Relaxed structures: Pnma PbBr2(001) on P21 Te2O5(100)

1 cell of PbBr2(001) on 1 of Te2O5(100), with [010] along [010]; the film is strained by −1.1% and −1.4% in the plane and +1.5% along its normal. The learned potential PET-MAD placed the film on the substrate, for up to three pairs of terminations. DFT then relaxed up to 6 Å on each side of the interface, with the rest of the substrate held and the rest of the film rigid, and the same atoms of each slab alone.

The interface (16 Br, 40 O, 8 Pb and 16 Te atoms), relaxed in r2SCAN+rVV10:
80
Lattice="4.6808 0 0 0 7.9026 0 0 0 53.76" pbc="T T F"
O 2.295 4.751 6.682
O 0.811 2.86 7.945
Te 1.845 4.409 8.373
O 2.746 6.081 8.915
Te 4.62 1.364 8.979
O 1.593 0.471 9.084
O 3.033 3.404 9.509
O 0.617 5 9.79
O 3.911 0.094 10.508
Te 2.284 7.048 10.505
O 0.459 2.379 10.556
Te 4.17 3.946 11.065
O 3.298 5.524 11.527
O 3.079 2.778 12.153
O 0.756 4.254 12.473
O 0.985 1.481 13.152
Te 1.836 3.074 13.59
O 2.779 4.661 14.092
Te 0.009 7.883 14.175
O 1.652 6.994 14.261
O 3.064 2.071 14.732
O 0.724 3.552 15.121
O 3.993 6.532 15.592
Te 2.35 5.642 15.677
O 0.438 0.962 15.761
Te 4.176 2.549 16.262
O 3.325 4.142 16.701
O 3.051 1.407 17.328
O 0.71 2.811 17.708
O 0.985 0.075 18.335
Te 1.836 1.668 18.774
O 2.779 3.255 19.275
O 1.652 5.588 19.444
Te 0.009 6.478 19.359
O 3.064 0.666 19.915
O 0.724 2.146 20.304
O 3.993 5.126 20.775
Te 2.35 4.237 20.861
O 0.438 7.459 20.944
Te 4.176 1.143 21.446
O 3.325 2.736 21.885
O 3.074 7.889 22.552
O 0.727 1.43 22.881
O 0.936 6.62 23.569
Te 1.831 0.287 23.976
O 2.762 1.862 24.488
O 1.596 4.197 24.593
Te 4.622 5.074 24.576
O 2.965 7.142 25.236
O 0.656 0.831 25.486
O 3.964 3.684 25.935
Te 2.276 2.873 26.08
O 0.343 6.023 26.199
Te 4.215 7.732 26.651
O 3.048 1.258 27.09
O 0.286 7.699 28.272
Br 0.537 2.939 29.134
Br 2.797 5.743 29.623
Pb 2.935 0.956 30
Pb 0.501 4.822 31.417
Br 0.524 0.051 31.616
Br 2.848 2.908 32.311
Br 2.846 7.085 34.109
Pb 0.505 1.163 34.72
Br 0.506 4.379 34.825
Br 2.846 2.132 36.391
Pb 2.844 5.347 36.492
Br 0.505 7.335 37.177
Br 0.508 3.384 38.89
Pb 2.85 1.398 39.581
Br 2.849 6.081 39.683
Br 0.508 0.425 41.246
Pb 0.51 5.113 41.353
Br 2.849 3.125 42.04
Br 2.848 7.05 43.794
Br 0.504 4.247 44.523
Pb 0.501 1.121 44.746
Pb 2.841 5.303 46.074
Br 2.847 2.059 46.399
Br 0.504 7.074 47.031

The strained slab of Pnma PbBr2(001) alone (16 Br and 8 Pb atoms), relaxed in r2SCAN+rVV10:
24
Lattice="4.6808 0 0 0 7.9026 0 0 0 32" pbc="T T F"
Br 0.505 3.141 7.016
Br 2.841 6.029 7.645
Pb 2.845 1.368 7.981
Pb 0.498 5.094 9.297
Br 0.506 0.308 9.52
Br 2.842 3.12 10.261
Br 2.844 7.204 12.038
Pb 0.501 1.274 12.673
Br 0.502 4.491 12.779
Br 2.843 2.243 14.344
Pb 2.841 5.458 14.446
Br 0.502 7.447 15.13
Br 0.505 3.496 16.844
Pb 2.847 1.509 17.534
Br 2.845 6.192 17.637
Br 0.505 0.536 19.199
Pb 0.507 5.224 19.307
Br 2.846 3.236 19.993
Br 2.844 7.161 21.747
Br 0.501 4.358 22.476
Pb 0.498 1.233 22.699
Pb 2.838 5.415 24.027
Br 2.844 2.171 24.352
Br 0.501 7.185 24.984

The interface (16 Br, 40 O, 8 Pb and 16 Te atoms), relaxed in r2SCAN+rVV10:
80
Lattice="4.6808 0 0 0 7.9026 0 0 0 53.76" pbc="T T F"
O 1.704 5.208 6.771
O 0.927 2.917 7.963
Te 1.797 4.562 8.43
Te 0.091 1.402 8.984
O 2.829 6.149 8.987
O 1.78 0.601 9.151
O 3.09 3.527 9.454
O 0.649 5.089 9.892
O 4.097 0.105 10.525
O 0.486 2.457 10.566
Te 2.425 7.148 10.569
Te 4.166 3.996 11.084
O 3.304 5.565 11.596
O 3.054 2.798 12.124
O 0.733 4.26 12.517
O 0.985 1.481 13.158
Te 1.836 3.074 13.597
O 2.779 4.661 14.098
Te 0.009 7.883 14.182
O 1.652 6.994 14.267
O 3.064 2.071 14.738
O 0.724 3.552 15.127
O 3.993 6.532 15.598
Te 2.35 5.642 15.684
O 0.438 0.962 15.767
Te 4.176 2.549 16.269
O 3.325 4.142 16.707
O 3.051 1.407 17.334
O 0.71 2.811 17.715
O 0.985 0.075 18.341
Te 1.836 1.668 18.78
O 2.779 3.255 19.281
Te 0.009 6.478 19.365
O 1.652 5.588 19.451
O 3.064 0.666 19.921
O 0.724 2.146 20.311
O 3.993 5.126 20.781
Te 2.35 4.237 20.867
O 0.438 7.459 20.951
Te 4.176 1.143 21.452
O 3.325 2.736 21.891
O 3.046 7.884 22.508
O 0.693 1.414 22.936
O 0.948 6.579 23.485
Te 1.828 0.234 23.959
O 2.813 1.754 24.496
Te 0.184 4.929 24.495
O 1.893 4.195 24.591
O 3.005 7.018 25.108
O 0.766 0.647 25.601
O 4.25 3.508 25.834
Te 2.531 2.808 26.118
O 0.491 5.943 26.102
Te 4.121 7.523 26.561
O 3.32 1.238 27.073
O 3.69 6.729 28.119
Br 3.275 3.804 29.044
Br 1.004 0.996 29.579
Pb 0.822 5.82 29.789
Pb 3.323 1.91 31.371
Br 3.3 6.665 31.478
Br 0.962 3.855 32.17
Br 0.988 7.609 33.961
Pb 3.326 5.617 34.579
Br 3.327 2.4 34.685
Br 0.987 4.648 36.25
Pb 0.985 1.433 36.352
Br 3.326 7.347 37.036
Br 3.329 3.395 38.749
Pb 0.991 5.382 39.44
Br 0.989 0.699 39.543
Br 3.329 6.354 41.105
Pb 3.331 1.667 41.213
Br 0.99 3.655 41.899
Br 0.988 7.633 43.653
Br 3.326 2.533 44.382
Pb 3.322 5.658 44.605
Pb 0.982 1.476 45.933
Br 0.987 4.72 46.258
Br 3.326 7.608 46.89
